Relaxed structures from a DFT study of B on Si's site at the Si core of the basal 90° Shockley partial in SiC (P63mc)

They can include metastable forms and reference structures, such as a clean host or a free molecule. Learned potentials proposed many of the starting structures, and made any amorphous part.

The defect in the dipole's cell (BC448Si447, net moment 1 μB), relaxed in r2SCAN:
896
Lattice="19.5527 -20.1928 -1.5565 17.7566 20.1928 1.5522 0 0 12.3107" pbc="T T T"
Si 8.974 -2.387 -0.186
C 8.89 -5.505 -0.063
C 17.574 -17.965 -0.009
Si 19.366 -17.342 -0.006
C 19.452 -15.449 -0.009
Si 15.938 -14.795 -0.007
Si 21.241 -14.823 -0.01
C 15.969 -12.905 -0.009
C 21.282 -12.92 -0.013
Si 14.205 -12.275 -0.01
Si 19.511 -12.287 -0.011
Si 24.852 -12.308 -0.02
C 14.204 -10.402 -0.012
C 19.52 -10.395 -0.012
C 24.866 -10.396 -0.015
Si 12.429 -9.791 -0.014
Si 17.742 -9.765 -0.011
Si 23.085 -9.752 -0.013
Si 28.432 -9.758 -0.017
C 12.412 -7.917 -0.019
C 17.721 -7.873 -0.012
C 23.079 -7.84 -0.012
C 28.442 -7.828 -0.011
Si 8.883 -7.355 -0.035
Si 14.171 -7.283 -0.013
Si 19.491 -7.24 -0.011
Si 24.861 -7.191 -0.012
Si 30.234 -7.204 -0.017
C 14.131 -5.406 -0.01
C 19.438 -5.35 -0.011
C 24.836 -5.275 -0.009
C 30.261 -5.287 -0.019
Si 10.645 -4.888 -0.02
Si 5.408 -4.813 -0.021
Si 15.875 -4.748 -0.009
Si 21.204 -4.705 -0.013
Si 32.081 -4.691 -0.009
Si 26.626 -4.594 0.016
C 10.653 -3.057 -0.01
C 5.489 -2.926 -0.018
C 15.775 -2.857 -0.002
C 21.09 -2.81 -0.017
C 32.165 -2.785 -0.01
Si 13.99 -2.254 0.001
Si 3.788 -2.238 0.012
Si 19.27 -2.198 -0.01
Si 24.659 -2.11 -0.006
Si 30.377 -2.118 -0.02
C 13.787 -0.366 0.025
C 19.064 -0.313 -0.008
C 36.005 -0.303 -0.001
C 26.583 -2.639 0.061
C 4.052 -0.345 0.073
Si 5.931 0.243 0.123
Si 11.992 0.229 0.07
Si 27.215 0.556 0.312
Si 9.406 0.204 1.201
C 8.071 -3.028 1.362
Si 25.115 0.532 1.376
C 8.968 2.096 1.412
C 20.227 -17.98 1.537
Si 22.037 -17.362 1.538
C 22.117 -15.465 1.53
C 16.805 -15.432 1.53
Si 18.583 -14.808 1.529
Si 23.918 -14.85 1.522
C 13.326 -12.882 1.53
C 18.622 -12.912 1.528
C 23.953 -12.938 1.521
Si 16.856 -12.281 1.528
Si 22.178 -12.294 1.525
C 11.549 -10.411 1.527
C 16.86 -10.398 1.527
C 22.191 -10.393 1.526
C 27.539 -10.406 1.521
Si 9.772 -9.81 1.524
Si 15.084 -9.776 1.527
Si 20.409 -9.76 1.527
Si 25.76 -9.751 1.523
C 9.764 -7.944 1.511
C 15.063 -7.893 1.525
C 20.393 -7.86 1.528
C 25.762 -7.827 1.527
Si 11.529 -7.326 1.526
Si 16.825 -7.256 1.528
Si 22.169 -7.222 1.527
Si 27.547 -7.18 1.53
C 6.256 -5.457 1.516
C 11.509 -5.465 1.528
C 16.774 -5.371 1.529
C 22.123 -5.327 1.526
C 27.555 -5.255 1.539
Si 8.029 -4.878 1.457
Si 13.242 -4.788 1.528
Si 18.529 -4.725 1.528
Si 23.897 -4.67 1.526
Si 29.383 -4.652 1.534
C 2.886 -2.871 1.543
C 13.168 -2.897 1.54
C 18.415 -2.833 1.529
C 23.788 -2.775 1.522
C 29.455 -2.755 1.537
Si 6.372 -2.358 1.526
Si 11.397 -2.311 1.525
Si 16.613 -2.217 1.538
Si 21.949 -2.174 1.523
Si 33.116 -2.175 1.534
C 21.718 -0.291 1.513
C 33.358 -0.282 1.514
Si 19.909 0.328 1.53
Si 35.159 0.336 1.532
Si 29.928 0.397 1.548
C 14.385 2.178 1.548
C 19.733 2.22 1.536
C 24.921 2.38 1.543
Si 5.18 2.797 1.545
Si 10.753 2.758 1.514
Si 16.157 2.821 1.543
Si 21.478 2.863 1.533
C 5.247 4.698 1.536
C 10.688 4.661 1.53
C 16.07 4.712 1.54
C 21.401 4.748 1.541
C 31.921 4.78 1.548
Si 7.055 5.309 1.508
Si 12.47 5.316 1.538
Si 17.84 5.354 1.54
Si 23.151 5.401 1.547
C 7.077 7.231 1.526
C 12.444 7.227 1.539
C 17.799 7.25 1.541
C 23.121 7.28 1.545
C 28.427 7.322 1.544
Si 10.654 7.856 1.537
Si 16.014 7.87 1.542
Si 21.344 7.886 1.542
Si 26.651 7.912 1.547
C 10.658 9.774 1.541
C 16.007 9.765 1.543
C 21.329 9.764 1.542
C 26.643 9.774 1.538
Si 14.229 10.403 1.543
Si 19.558 10.395 1.543
Si 24.867 10.381 1.539
C 24.866 12.249 1.535
C 14.251 12.31 1.546
C 19.572 12.287 1.545
Si 16.04 12.93 1.547
Si 21.347 12.898 1.542
C 21.388 14.78 1.543
Si 27.663 -2.078 1.597
C 11.156 -0.421 1.591
C 1.34 -0.317 1.555
C 16.397 -0.331 1.554
Si 3.149 0.303 1.57
Si 14.574 0.285 1.58
C 3.35 2.194 1.553
C 30.084 2.29 1.566
Si 31.856 2.896 1.553
Si 26.666 2.995 1.602
C 26.666 4.849 1.574
Si 28.426 5.459 1.552
C 16.094 14.824 1.55
Si 17.89 15.45 1.551
C 18.002 17.346 1.557
Si 16.253 17.994 1.556
C 28.158 -0.227 1.724
C 6.744 -0.523 1.759
C 8.277 -0.527 2.471
Si 8.808 -2.358 2.905
Si 8.883 -7.341 3.045
C 8.878 -5.481 3.02
Si 10.618 -4.832 3.049
Si 24.691 -2.116 3.035
C 24.435 -0.233 2.984
C 30.818 -0.249 3.035
Si 22.572 0.361 3.037
Si 7.941 2.72 2.971
C 7.953 4.643 3.026
C 17.569 -17.964 3.072
Si 19.362 -17.341 3.073
C 19.45 -15.448 3.07
Si 15.948 -14.782 3.07
Si 21.239 -14.822 3.067
C 15.976 -12.897 3.069
C 21.281 -12.92 3.065
Si 14.208 -12.277 3.07
Si 19.51 -12.287 3.067
Si 24.854 -12.31 3.057
C 14.206 -10.405 3.067
C 19.52 -10.395 3.067
C 24.867 -10.397 3.062
Si 12.431 -9.796 3.065
Si 17.741 -9.766 3.067
Si 23.085 -9.754 3.064
Si 28.432 -9.756 3.063
C 12.418 -7.927 3.059
C 17.72 -7.874 3.067
C 23.077 -7.843 3.066
C 28.44 -7.824 3.071
Si 14.173 -7.284 3.063
Si 19.49 -7.241 3.067
Si 24.859 -7.195 3.065
Si 30.233 -7.203 3.075
C 14.134 -5.407 3.063
C 19.437 -5.351 3.067
C 24.834 -5.285 3.064
C 30.261 -5.287 3.085
Si 5.409 -4.819 3.065
Si 15.875 -4.746 3.068
Si 21.203 -4.706 3.065
Si 32.086 -4.696 3.076
Si 26.623 -4.613 3.071
C 5.494 -2.94 3.073
C 10.575 -2.937 3.055
C 15.772 -2.853 3.075
C 21.087 -2.813 3.062
C 32.181 -2.802 3.084
C 26.577 -2.682 3.072
Si 3.783 -2.248 3.082
Si 13.981 -2.248 3.083
Si 19.269 -2.199 3.067
Si 30.411 -2.112 3.078
C 13.702 -0.366 3.137
C 3.969 -0.35 3.112
C 19.057 -0.315 3.063
C 35.994 -0.301 3.084
Si 5.764 0.24 3.147
Si 0.499 0.321 3.099
Si 17.255 0.311 3.08
Si 32.56 0.361 3.066
C 6.066 2.131 3.068
C 11.663 2.12 3.085
C 17.075 2.204 3.078
C 22.361 2.246 3.075
C 32.709 2.255 3.084
C 27.527 2.382 3.148
Si 13.455 2.782 3.088
Si 18.831 2.842 3.074
Si 24.078 2.925 3.094
Si 34.482 2.871 3.082
Si 29.276 3.001 3.1
C 13.378 4.681 3.079
C 18.744 4.729 3.077
C 24.034 4.797 3.097
C 29.3 4.852 3.086
Si 9.758 5.28 3.064
Si 15.159 5.335 3.08
Si 20.504 5.372 3.079
Si 25.784 5.445 3.107
Si 31.069 5.437 3.086
C 9.758 7.21 3.074
C 15.123 7.239 3.081
C 20.465 7.261 3.08
C 25.77 7.311 3.091
Si 7.977 7.865 3.069
Si 13.333 7.861 3.081
Si 18.685 7.877 3.08
Si 23.995 7.902 3.085
Si 29.31 7.919 3.084
C 13.332 9.768 3.082
C 18.673 9.765 3.081
C 23.983 9.769 3.079
Si 11.553 10.421 3.081
Si 16.899 10.399 3.082
Si 22.211 10.389 3.08
C 11.568 12.345 3.085
C 16.918 12.298 3.085
C 22.217 12.27 3.08
Si 18.699 12.918 3.084
Si 23.99 12.867 3.073
Si 13.366 12.951 3.085
C 18.752 14.808 3.088
C 13.411 14.851 3.088
Si 20.538 15.427 3.085
Si 15.221 15.467 3.089
C 15.327 17.365 3.093
Si 18.909 17.979 3.097
Si 11.823 0.22 3.186
Si 27.873 0.57 3.437
Si 8.339 0.214 4.293
C 8.057 -3.007 4.495
Si 29.959 0.542 4.487
C 8.795 2.082 4.502
C 20.225 -17.978 4.612
Si 22.033 -17.359 4.613
C 22.116 -15.464 4.605
C 16.8 -15.435 4.61
Si 18.58 -14.81 4.609
Si 23.917 -14.848 4.597
C 13.322 -12.891 4.608
C 18.621 -12.913 4.607
C 23.952 -12.937 4.596
Si 16.855 -12.281 4.608
Si 22.177 -12.294 4.602
C 11.549 -10.413 4.604
C 16.859 -10.398 4.607
C 22.191 -10.393 4.604
C 27.538 -10.407 4.598
Si 9.773 -9.81 4.599
Si 15.084 -9.776 4.606
Si 20.409 -9.76 4.605
Si 25.76 -9.751 4.602
C 9.766 -7.947 4.584
C 15.062 -7.892 4.604
C 20.394 -7.859 4.605
C 25.76 -7.827 4.605
Si 11.528 -7.324 4.589
Si 16.824 -7.256 4.605
Si 22.171 -7.221 4.605
Si 27.543 -7.173 4.612
C 6.257 -5.463 4.597
C 11.508 -5.459 4.581
C 16.773 -5.371 4.607
C 22.127 -5.323 4.604
C 27.533 -5.237 4.624
Si 8.021 -4.869 4.556
Si 13.249 -4.798 4.602
Si 18.528 -4.725 4.606
Si 23.906 -4.665 4.601
Si 29.337 -4.601 4.61
C 2.888 -2.865 4.623
C 13.183 -2.918 4.611
C 18.415 -2.833 4.607
C 23.814 -2.763 4.59
C 29.335 -2.63 4.609
Si 11.416 -2.365 4.625
Si 6.376 -2.299 4.609
Si 16.615 -2.217 4.613
Si 21.956 -2.171 4.595
Si 33.121 -2.173 4.617
C 1.353 -0.317 4.646
C 16.412 -0.331 4.619
C 21.703 -0.292 4.568
C 33.347 -0.281 4.625
Si 14.6 0.287 4.638
Si 19.9 0.328 4.594
Si 35.149 0.338 4.628
Si 25.13 0.387 4.595
C 3.364 2.189 4.637
C 14.401 2.18 4.621
C 19.725 2.22 4.612
C 24.962 2.284 4.628
C 30.139 2.391 4.627
Si 10.684 2.685 4.598
Si 5.2 2.783 4.629
Si 16.165 2.824 4.618
Si 21.468 2.864 4.611
Si 31.888 2.937 4.624
C 10.655 4.62 4.609
C 5.254 4.688 4.616
C 16.074 4.714 4.617
C 21.396 4.75 4.617
C 26.664 4.833 4.649
C 31.939 4.809 4.622
Si 7.063 5.295 4.588
Si 12.453 5.296 4.615
Si 17.843 5.356 4.617
Si 23.144 5.414 4.624
Si 28.426 5.447 4.634
C 7.079 7.224 4.604
C 12.435 7.217 4.617
C 17.801 7.251 4.619
C 23.116 7.288 4.623
C 28.426 7.315 4.625
Si 10.652 7.856 4.614
Si 16.015 7.87 4.619
Si 21.341 7.889 4.62
Si 26.651 7.911 4.628
C 10.657 9.775 4.618
C 16.007 9.766 4.62
C 21.328 9.766 4.619
C 26.643 9.772 4.617
Si 14.23 10.405 4.621
Si 19.557 10.396 4.621
Si 24.869 10.383 4.617
C 14.25 12.312 4.624
C 19.571 12.286 4.623
C 24.867 12.254 4.612
Si 16.04 12.931 4.624
Si 21.346 12.897 4.62
C 16.094 14.825 4.628
C 21.388 14.778 4.622
Si 17.89 15.451 4.628
C 18.001 17.35 4.635
Si 16.249 17.995 4.635
Si 27.382 -2.061 4.674
C 6.593 -0.403 4.689
Si 3.175 0.298 4.67
Si 26.67 2.973 4.676
C 11.026 -0.535 4.835
C 26.906 -0.231 4.804
C 9.483 -0.555 5.512
Si 8.974 -2.387 5.97
C 17.569 -17.966 6.149
C 19.451 -15.45 6.148
Si 15.934 -14.796 6.148
Si 21.24 -14.824 6.146
C 15.968 -12.906 6.146
C 21.282 -12.921 6.143
Si 14.203 -12.279 6.147
Si 19.51 -12.288 6.144
Si 24.852 -12.308 6.135
C 14.204 -10.405 6.144
C 19.52 -10.396 6.144
C 24.865 -10.396 6.14
Si 12.429 -9.792 6.142
Si 17.742 -9.766 6.145
Si 23.084 -9.754 6.142
Si 28.432 -9.758 6.138
C 12.412 -7.918 6.136
C 17.721 -7.873 6.144
C 23.077 -7.843 6.144
C 28.441 -7.828 6.145
Si 8.883 -7.355 6.12
Si 14.171 -7.283 6.143
Si 19.491 -7.24 6.144
Si 24.859 -7.194 6.144
Si 30.232 -7.201 6.139
C 8.89 -5.505 6.092
C 14.131 -5.406 6.145
C 19.438 -5.35 6.144
C 24.83 -5.281 6.148
C 30.256 -5.282 6.138
Si 10.645 -4.888 6.135
Si 5.408 -4.813 6.134
Si 15.876 -4.748 6.147
Si 21.204 -4.704 6.142
Si 32.076 -4.686 6.146
C 10.653 -3.057 6.145
C 5.489 -2.926 6.137
C 21.09 -2.809 6.138
C 32.153 -2.779 6.145
Si 19.27 -2.197 6.145
Si 30.362 -2.101 6.136
C 19.064 -0.312 6.147
C 24.235 -0.262 6.091
C 30.603 -0.21 6.113
Si 22.494 0.351 6.121
Si 32.469 0.373 6.142
C 11.69 2.121 6.141
C 22.349 2.245 6.146
Si 7.952 2.723 6.09
C 7.957 4.646 6.125
Si 9.759 5.284 6.143
Si 7.977 7.865 6.146
Si 19.363 -17.343 6.151
Si 26.619 -4.607 6.188
C 15.776 -2.857 6.153
Si 13.991 -2.254 6.156
Si 3.788 -2.238 6.167
Si 24.644 -2.113 6.161
C 13.788 -0.366 6.18
C 4.052 -0.346 6.228
C 35.998 -0.303 6.161
Si 11.993 0.229 6.225
Si 0.491 0.323 6.174
Si 17.247 0.311 6.162
C 6.097 2.141 6.184
C 17.072 2.203 6.159
C 32.691 2.256 6.163
C 27.517 2.354 6.223
Si 13.467 2.794 6.151
Si 18.83 2.84 6.155
Si 24.069 2.932 6.15
Si 29.266 2.948 6.179
Si 34.474 2.867 6.164
C 13.383 4.688 6.154
C 18.743 4.728 6.157
C 24.03 4.801 6.157
C 29.293 4.819 6.171
Si 15.162 5.338 6.155
Si 20.503 5.371 6.158
Si 25.786 5.433 6.185
Si 31.061 5.424 6.163
C 9.758 7.212 6.151
C 15.124 7.24 6.157
C 20.464 7.261 6.159
C 25.771 7.303 6.17
Si 13.334 7.86 6.155
Si 18.684 7.877 6.159
Si 23.996 7.899 6.163
Si 29.31 7.917 6.162
C 13.333 9.766 6.158
C 18.672 9.765 6.159
C 23.984 9.767 6.157
Si 11.554 10.417 6.158
Si 16.898 10.399 6.16
Si 22.212 10.388 6.158
C 11.573 12.335 6.163
C 16.918 12.298 6.163
C 22.217 12.268 6.158
Si 13.368 12.95 6.165
Si 18.699 12.918 6.162
Si 23.991 12.864 6.153
C 13.415 14.85 6.17
C 18.752 14.809 6.166
Si 20.538 15.43 6.164
Si 15.222 15.467 6.168
C 15.329 17.365 6.174
Si 18.91 17.98 6.178
C 26.564 -2.67 6.251
Si 5.931 0.243 6.279
Si 27.177 0.541 6.542
Si 9.406 0.204 7.356
C 8.071 -3.028 7.517
Si 25.081 0.534 7.544
Si 8.029 -4.878 7.612
C 8.968 2.096 7.568
C 20.226 -17.98 7.692
Si 22.036 -17.362 7.693
C 22.117 -15.466 7.686
C 16.8 -15.435 7.686
Si 23.918 -14.85 7.677
Si 18.58 -14.809 7.685
C 13.321 -12.893 7.686
C 18.621 -12.913 7.683
C 23.953 -12.938 7.676
Si 16.854 -12.283 7.683
Si 22.177 -12.294 7.681
C 11.549 -10.414 7.682
C 16.859 -10.399 7.683
C 22.191 -10.393 7.681
C 27.539 -10.406 7.677
Si 9.773 -9.81 7.679
Si 15.084 -9.778 7.682
Si 20.408 -9.761 7.683
Si 25.76 -9.752 7.679
C 9.765 -7.945 7.666
C 15.063 -7.894 7.68
C 20.392 -7.861 7.683
C 25.762 -7.829 7.682
Si 11.53 -7.326 7.681
Si 16.825 -7.257 7.683
Si 22.168 -7.224 7.682
Si 27.548 -7.183 7.688
C 6.256 -5.457 7.671
C 11.509 -5.465 7.684
C 16.774 -5.371 7.685
C 22.12 -5.329 7.683
C 27.554 -5.263 7.701
Si 13.242 -4.787 7.683
Si 18.528 -4.725 7.684
Si 23.894 -4.673 7.685
Si 29.375 -4.644 7.689
C 2.886 -2.871 7.698
C 13.169 -2.896 7.695
C 18.415 -2.832 7.685
C 23.779 -2.779 7.686
C 29.439 -2.74 7.695
Si 6.372 -2.358 7.682
Si 11.397 -2.311 7.68
Si 16.613 -2.216 7.693
Si 21.943 -2.174 7.683
Si 33.107 -2.174 7.689
C 11.157 -0.421 7.746
C 1.34 -0.317 7.71
C 16.397 -0.331 7.71
C 21.702 -0.292 7.68
C 33.329 -0.279 7.677
Si 3.149 0.302 7.725
Si 14.574 0.285 7.736
Si 19.901 0.328 7.691
Si 35.144 0.337 7.691
Si 29.862 0.41 7.72
C 3.35 2.194 7.708
C 14.385 2.178 7.703
C 19.729 2.22 7.693
C 30.078 2.289 7.718
C 24.912 2.384 7.7
Si 5.18 2.797 7.7
Si 10.753 2.758 7.669
Si 16.157 2.821 7.698
Si 21.474 2.864 7.691
Si 31.847 2.894 7.704
C 5.247 4.698 7.691
C 10.688 4.661 7.685
C 16.07 4.712 7.695
C 21.398 4.748 7.697
C 26.669 4.828 7.735
C 31.917 4.777 7.702
Si 7.055 5.309 7.663
Si 12.47 5.316 7.693
Si 17.84 5.354 7.695
Si 23.149 5.402 7.704
Si 28.425 5.447 7.709
C 7.077 7.231 7.681
C 12.444 7.227 7.695
C 17.799 7.25 7.697
C 23.119 7.281 7.701
C 28.426 7.314 7.701
Si 10.654 7.856 7.692
Si 16.014 7.87 7.697
Si 21.343 7.886 7.698
Si 26.652 7.911 7.705
C 10.657 9.774 7.696
C 16.007 9.765 7.699
C 21.329 9.764 7.697
C 26.644 9.773 7.694
Si 14.229 10.403 7.699
Si 19.558 10.395 7.698
Si 24.868 10.381 7.695
C 24.866 12.249 7.69
C 14.25 12.31 7.703
C 19.572 12.287 7.7
Si 16.039 12.93 7.703
Si 21.347 12.898 7.697
C 16.094 14.825 7.706
C 21.389 14.78 7.699
Si 17.89 15.45 7.706
C 18 17.347 7.713
Si 16.25 17.995 7.712
Si 27.649 -2.049 7.791
Si 26.673 2.964 7.765
C 6.744 -0.523 7.914
C 28.095 -0.174 8.018
C 8.277 -0.527 8.627
Si 8.808 -2.358 9.06
C 24.431 -0.236 9.145
Si 7.941 2.72 9.127
C 17.568 -17.965 9.226
Si 19.362 -17.341 9.228
C 19.449 -15.449 9.224
Si 15.942 -14.788 9.225
Si 21.239 -14.822 9.223
C 15.972 -12.902 9.224
C 21.281 -12.92 9.22
Si 14.205 -12.281 9.224
Si 19.509 -12.288 9.222
Si 24.854 -12.31 9.213
C 14.206 -10.407 9.221
C 19.52 -10.396 9.222
C 24.867 -10.397 9.218
Si 12.431 -9.797 9.219
Si 17.741 -9.767 9.222
Si 23.084 -9.754 9.22
Si 28.432 -9.757 9.218
C 12.418 -7.928 9.214
C 17.72 -7.874 9.222
C 23.077 -7.844 9.221
C 28.441 -7.827 9.227
Si 8.883 -7.342 9.2
Si 14.173 -7.284 9.218
Si 19.489 -7.241 9.222
Si 24.859 -7.196 9.221
Si 30.233 -7.202 9.229
C 8.879 -5.481 9.175
C 14.134 -5.407 9.218
C 19.436 -5.352 9.223
C 24.833 -5.287 9.221
C 30.26 -5.284 9.237
Si 5.409 -4.819 9.22
Si 10.618 -4.832 9.204
Si 15.875 -4.746 9.224
Si 21.201 -4.707 9.221
Si 32.083 -4.693 9.23
Si 26.623 -4.613 9.23
C 5.495 -2.941 9.228
C 10.575 -2.937 9.21
C 15.772 -2.853 9.23
C 21.083 -2.815 9.22
C 32.173 -2.795 9.238
C 26.571 -2.685 9.238
Si 3.784 -2.248 9.237
Si 13.981 -2.248 9.239
Si 19.267 -2.199 9.225
Si 24.689 -2.118 9.195
Si 30.397 -2.115 9.236
C 19.053 -0.315 9.224
C 35.993 -0.302 9.236
C 30.754 -0.242 9.212
Si 17.252 0.311 9.238
Si 22.57 0.36 9.199
Si 32.532 0.367 9.23
C 6.067 2.131 9.223
C 11.663 2.12 9.24
C 17.074 2.204 9.235
C 22.361 2.246 9.231
C 32.695 2.254 9.241
Si 13.455 2.782 9.243
Si 18.83 2.843 9.231
Si 24.077 2.929 9.25
Si 34.475 2.87 9.238
Si 29.246 2.956 9.246
C 7.954 4.643 9.181
C 13.378 4.681 9.234
C 18.743 4.73 9.233
C 29.288 4.821 9.244
Si 9.759 5.28 9.219
Si 15.159 5.335 9.236
Si 20.503 5.372 9.235
Si 31.058 5.422 9.24
C 9.758 7.209 9.229
C 15.122 7.239 9.236
C 20.464 7.261 9.236
C 25.771 7.305 9.246
Si 7.978 7.865 9.224
Si 13.333 7.861 9.236
Si 18.684 7.877 9.236
Si 23.995 7.9 9.24
Si 29.309 7.915 9.239
C 13.332 9.768 9.238
C 18.672 9.765 9.237
C 23.984 9.768 9.234
Si 11.553 10.421 9.236
Si 16.899 10.399 9.237
Si 22.212 10.389 9.236
C 11.567 12.346 9.24
C 16.918 12.298 9.24
C 22.217 12.269 9.235
Si 18.699 12.918 9.24
Si 23.991 12.867 9.229
Si 13.365 12.953 9.24
C 18.752 14.808 9.243
C 13.409 14.855 9.242
Si 20.538 15.427 9.241
Si 15.218 15.469 9.244
C 15.321 17.369 9.248
C 13.702 -0.366 9.293
C 3.97 -0.35 9.267
Si 5.764 0.24 9.302
Si 11.823 0.22 9.341
Si 0.498 0.321 9.252
C 27.527 2.25 9.304
C 24.033 4.8 9.253
Si 25.786 5.437 9.262
Si 18.908 17.979 9.252
B 27.698 0.629 9.447
Si 8.339 0.213 10.448
C 9.766 -7.947 10.739
Si 11.528 -7.324 10.744
C 11.508 -5.459 10.737
Si 8.021 -4.869 10.711
C 8.057 -3.007 10.651
C 23.812 -2.765 10.746
C 21.706 -0.293 10.727
Si 25.192 0.405 10.714
Si 29.973 0.533 10.69
C 8.795 2.082 10.658
Si 7.063 5.295 10.743
C 20.226 -17.978 10.765
Si 22.034 -17.359 10.768
C 22.117 -15.464 10.76
C 16.8 -15.436 10.764
Si 18.58 -14.81 10.764
Si 23.917 -14.848 10.752
C 13.323 -12.89 10.765
C 18.621 -12.913 10.762
C 23.952 -12.937 10.752
Si 16.854 -12.283 10.763
Si 22.177 -12.294 10.758
C 11.55 -10.412 10.759
C 16.859 -10.399 10.761
C 22.191 -10.393 10.759
C 27.539 -10.407 10.754
Si 9.773 -9.81 10.753
Si 15.083 -9.776 10.76
Si 20.409 -9.76 10.76
Si 25.76 -9.751 10.757
C 15.062 -7.892 10.759
C 20.394 -7.859 10.761
C 25.762 -7.827 10.761
Si 16.824 -7.256 10.761
Si 22.171 -7.221 10.76
Si 27.544 -7.174 10.766
C 6.257 -5.463 10.752
C 16.773 -5.371 10.762
C 22.127 -5.324 10.76
C 27.537 -5.24 10.776
Si 13.249 -4.799 10.757
Si 18.527 -4.726 10.762
Si 23.905 -4.665 10.756
Si 29.34 -4.604 10.765
C 2.889 -2.865 10.778
C 13.183 -2.918 10.766
C 18.414 -2.834 10.764
C 29.347 -2.638 10.764
Si 11.416 -2.365 10.78
Si 6.376 -2.299 10.764
Si 16.614 -2.217 10.769
Si 21.955 -2.173 10.751
Si 33.123 -2.176 10.769
Si 27.42 -2.012 10.792
C 6.593 -0.403 10.844
C 1.355 -0.317 10.799
C 16.41 -0.331 10.776
C 33.35 -0.282 10.771
C 27.081 -0.137 10.801
Si 3.177 0.298 10.824
Si 14.599 0.287 10.794
Si 19.902 0.327 10.752
Si 35.152 0.337 10.778
C 3.365 2.189 10.791
C 14.4 2.18 10.777
C 19.726 2.219 10.768
C 24.97 2.288 10.777
C 30.107 2.365 10.787
Si 10.684 2.685 10.753
Si 5.2 2.783 10.784
Si 16.165 2.824 10.774
Si 21.47 2.864 10.767
Si 26.69 2.948 10.813
Si 31.874 2.925 10.78
C 10.655 4.62 10.764
C 5.254 4.688 10.771
C 16.074 4.714 10.773
C 21.396 4.75 10.773
C 26.67 4.817 10.796
C 31.929 4.797 10.779
Si 12.453 5.296 10.77
Si 17.843 5.356 10.773
Si 23.144 5.414 10.779
Si 28.426 5.44 10.787
C 7.08 7.223 10.759
C 12.436 7.216 10.772
C 17.8 7.251 10.774
C 23.116 7.288 10.778
C 28.427 7.31 10.779
Si 10.652 7.856 10.769
Si 16.015 7.87 10.774
Si 21.341 7.889 10.776
Si 26.653 7.91 10.781
C 10.657 9.775 10.773
C 16.007 9.766 10.776
C 21.328 9.766 10.775
C 26.644 9.771 10.771
Si 14.23 10.405 10.776
Si 19.557 10.396 10.776
Si 24.869 10.382 10.772
C 14.25 12.313 10.778
C 19.571 12.286 10.778
C 24.867 12.253 10.767
Si 16.04 12.931 10.779
Si 21.346 12.897 10.775
C 16.093 14.826 10.782
C 21.388 14.778 10.777
Si 17.89 15.451 10.783
C 18 17.35 10.79
Si 16.248 17.995 10.788
C 11.026 -0.535 10.99
C 9.483 -0.555 11.667
C 24.284 -0.256 12.221
Si 7.952 2.723 12.246
C 30.643 -0.225 12.262
Si 0.495 0.323 12.326
Si 17.248 0.311 12.318
Si 22.522 0.351 12.264
Si 32.501 0.371 12.295
C 6.097 2.141 12.34
C 11.69 2.121 12.296
C 17.073 2.203 12.315
C 22.358 2.244 12.299
C 32.69 2.255 12.317
Si 13.467 2.794 12.307
Si 18.831 2.84 12.31
Si 24.078 2.931 12.301
Si 34.476 2.868 12.318
Si 29.262 2.954 12.346
C 7.957 4.646 12.28
C 13.383 4.688 12.309
C 18.744 4.728 12.312
C 24.033 4.799 12.31
C 29.295 4.822 12.329
Si 9.759 5.284 12.299
Si 15.161 5.338 12.31
Si 20.504 5.371 12.313
Si 25.788 5.433 12.33
Si 31.061 5.425 12.321
C 9.758 7.212 12.306
C 15.124 7.24 12.312
C 20.464 7.261 12.314
C 25.772 7.303 12.32
Si 7.978 7.865 12.301
Si 13.334 7.86 12.31
Si 18.684 7.877 12.314
Si 23.996 7.899 12.316
Si 29.31 7.918 12.316
C 13.333 9.766 12.313
C 18.672 9.765 12.315
C 23.985 9.767 12.312
Si 11.555 10.416 12.313
Si 16.898 10.399 12.315
Si 22.212 10.388 12.313
C 11.573 12.335 12.317
C 16.918 12.298 12.317
C 22.217 12.268 12.313
Si 13.368 12.95 12.319
Si 18.699 12.918 12.317
Si 23.991 12.864 12.308
C 18.752 14.809 12.32
C 13.415 14.85 12.323
Si 20.538 15.43 12.319
Si 15.223 15.466 12.323
C 15.331 17.365 12.328
Si 18.91 17.98 12.332
C 27.518 2.375 12.387
